Relaxed surfaces of ZrLu2O5 (P1)

Miller indices refer to the conventional cell with roughly a = 9.7 Å, b = 9.7 Å, c = 9.0 Å, alpha = 90.0°, beta = 90.0°, gamma = 120.0°. A slab's termination, or an adsorbate's site, needn't be the most stable one. Unless it was free, the lattice is the bulk crystal's, which may come from another functional.

A (001) slab (28 Lu, 70 O and 14 Zr atoms), relaxed in r2SCAN with the first 55 atoms held:
112
Lattice="9.6335 0 0 4.7966 8.3931 0 0 0 32.4907" pbc="T T F"
Zr 9.595 5.6 11.832
Lu 4.019 0.597 11.928
Lu 7.065 3.111 11.94
Lu 3.339 4.53 11.968
O 6.034 1.167 12.347
O 2.91 2.449 12.428
O 5.516 4.614 12.384
O 9.015 3.837 12.811
O 11.419 5.881 12.794
O 8.575 6.995 12.86
O 5.947 6.987 13.68
O 12.751 8.04 13.763
O 10.426 1.927 14.032
O 6.738 3.03 14.245
O 4.117 0.957 14.291
O 3.43 4.252 14.352
Lu 6.349 0.96 14.611
Zr 2.739 2.292 14.603
Lu 5.626 4.934 14.65
Zr 0.102 0.001 14.841
Lu 12.076 6.173 14.847
Lu 8.703 3.368 14.921
Lu 8.237 7.289 15.007
O 7.675 5.263 15.388
O 10.421 7.357 15.409
O 1.907 0.258 15.843
O 8.44 1.347 15.8
O 4.307 6.706 15.832
O 2.927 2.715 16.648
O 5.84 1.188 16.79
O 5.443 4.429 16.8
O 9.224 3.75 17.12
O 11.535 5.657 17.11
O 8.545 7.039 17.305
Zr 10.477 7.637 17.578
Lu 7.427 5.09 17.651
Zr 4.876 2.719 17.799
Zr 11.188 3.731 17.862
Lu 4.05 6.092 17.939
Lu 2.275 0.183 18.047
Lu 8.322 1.672 17.995
O 12.479 7.996 18.266
O 10.512 1.8 18.419
O 6.069 6.677 18.419
O 6.712 3.016 18.72
O 4.123 1.057 18.819
O 3.616 4.071 18.826
O 10.295 7.138 19.638
O 10.823 4.08 19.821
O 7.778 5.255 19.879
O 8.49 1.439 20.239
O 4.16 6.463 20.223
O 1.896 0.075 20.349
Zr 6.203 6.479 20.63
Lu 12.208 7.927 20.603
O 5.358 4.607 7.844
O 6.022 1.19 7.889
O 2.82 2.455 7.881
O 9.031 3.769 8.25
O 8.529 7.098 8.227
O 11.389 5.787 8.288
Zr 4.789 2.778 8.595
Zr 11.043 3.754 8.734
Lu 7.354 5.16 8.671
Zr 10.407 7.706 8.696
Lu 2.338 0.358 9.024
Lu 8.132 1.786 9.027
Lu 3.96 6.059 8.973
O 12.522 8.036 9.285
O 10.374 1.785 9.398
O 5.997 6.827 9.379
O 4.199 1.038 9.81
O 6.596 3.12 9.765
O 3.591 4.104 9.825
O 10.274 7.244 10.7
O 10.749 4.127 10.76
O 7.732 5.362 10.84
O 8.425 1.527 11.219
O 4.116 6.495 11.206
O 1.904 0.151 11.296
Zr 6.156 6.558 11.544
Lu 10.437 2.132 11.629
Lu 12.195 8 11.557
Lu 10.451 2.03 20.713
Zr 9.634 5.526 20.842
Lu 4.083 0.512 20.921
Lu 7.067 3.058 20.936
Lu 3.365 4.47 20.911
O 6.096 1.096 21.386
O 2.963 2.392 21.484
O 5.502 4.573 21.489
O 8.958 3.792 21.832
O 11.485 5.74 21.846
O 8.667 6.947 21.899
O 6.059 6.956 22.708
O 12.823 7.936 22.776
O 10.386 1.876 22.985
O 4.243 0.911 23.311
O 6.669 2.974 23.313
Zr 2.719 2.131 23.529
Lu 6.436 0.831 23.585
Lu 5.714 5.006 23.677
O 3.333 4.037 23.833
Lu 8.619 3.298 23.89
Lu 12.146 6.148 23.855
Lu 8.339 7.25 23.997
Zr 4.941 8.356 24.03
O 7.755 5.208 24.446
O 10.48 7.258 24.457
O 2.062 0.415 24.718
O 8.379 1.299 24.741
O 4.448 6.528 24.776

A (001) slab (28 Lu, 70 O and 14 Zr atoms), relaxed in r2SCAN with the first 54 atoms held:
112
Lattice="9.6335 0 0 4.7966 8.3931 0 0 0 32.4756" pbc="T T F"
Lu 8.322 1.672 11.935
Lu 4.05 6.092 11.879
Lu 2.275 0.183 11.987
O 12.479 7.996 12.206
O 10.512 1.8 12.359
O 6.069 6.677 12.359
O 6.712 3.016 12.66
O 4.123 1.057 12.759
O 3.616 4.071 12.766
O 10.295 7.138 13.578
O 10.823 4.08 13.761
O 7.778 5.255 13.819
O 8.49 1.439 14.179
O 4.16 6.463 14.163
O 1.896 0.075 14.289
Lu 12.208 7.927 14.543
Zr 6.203 6.479 14.57
Lu 10.47 2.067 14.676
Zr 9.628 5.545 14.799
Lu 4.052 0.542 14.896
Lu 7.098 3.056 14.908
Lu 3.372 4.474 14.935
O 6.067 1.112 15.315
O 2.943 2.394 15.396
O 5.55 4.558 15.352
O 9.049 3.782 15.779
O 11.453 5.826 15.762
O 8.609 6.94 15.828
O 5.981 6.932 16.648
O 12.785 7.984 16.73
O 10.46 1.872 17
O 6.772 2.975 17.212
O 4.151 0.902 17.258
O 3.463 4.197 17.32
Lu 6.382 0.905 17.578
Zr 2.773 2.236 17.571
Lu 5.66 4.878 17.617
Lu 12.11 6.118 17.815
Zr 4.932 8.338 17.809
Lu 8.737 3.313 17.889
Lu 8.271 7.234 17.975
O 7.709 5.208 18.356
O 10.454 7.302 18.377
O 1.941 0.203 18.811
O 8.474 1.292 18.767
O 4.341 6.651 18.8
O 2.96 2.66 19.615
O 5.874 1.133 19.758
O 5.477 4.374 19.768
O 9.258 3.695 20.088
O 11.569 5.602 20.077
O 8.579 6.984 20.273
Zr 10.511 7.582 20.546
Lu 7.461 5.035 20.619
O 6.162 6.977 7.819
O 12.691 7.945 7.751
O 4.085 0.994 8.126
O 10.42 2.195 8.074
O 6.689 3.011 8.15
O 3.378 4.215 8.255
Lu 6.329 0.93 8.615
Lu 5.691 4.904 8.641
Zr 4.905 8.353 8.619
Zr 2.724 2.302 8.685
Lu 12.147 6.142 8.848
Lu 8.671 3.266 8.94
Lu 8.144 7.351 8.986
O 10.376 7.278 9.233
O 7.756 5.24 9.28
O 8.392 1.315 9.732
O 1.881 0.363 9.786
O 4.313 6.727 9.768
O 2.958 2.706 10.645
O 5.807 1.136 10.718
O 5.47 4.431 10.722
O 11.539 5.662 11.03
O 9.197 3.721 11.063
O 8.52 7.064 11.185
Zr 10.485 7.596 11.544
Lu 7.43 5.096 11.626
Zr 4.882 2.705 11.802
Zr 11.172 3.715 11.843
Zr 4.904 2.671 20.809
Zr 11.208 3.718 20.862
Lu 8.367 1.614 21.011
Lu 4.091 6.072 20.987
Lu 2.303 0.145 21.066
O 12.506 7.942 21.216
O 10.555 1.779 21.388
O 6.148 6.593 21.398
O 6.744 2.942 21.688
O 4.118 1.036 21.814
O 3.671 4.059 21.818
O 10.292 7.083 22.555
O 10.852 4.106 22.762
O 7.907 5.114 22.751
O 8.528 1.338 23.188
O 4.243 6.498 23.211
O 1.847 0.049 23.299
Zr 6.439 6.35 23.532
Lu 12.111 7.844 23.524
Lu 10.521 2.105 23.67
Lu 7.162 2.972 23.908
Lu 3.994 0.59 23.965
Lu 3.467 4.503 23.989
Zr 9.666 5.472 24.014
O 6.048 1.113 24.305
O 2.951 2.421 24.406
O 5.677 4.576 24.352
O 9.136 3.611 24.714
O 11.547 5.944 24.684
O 8.273 6.85 24.659
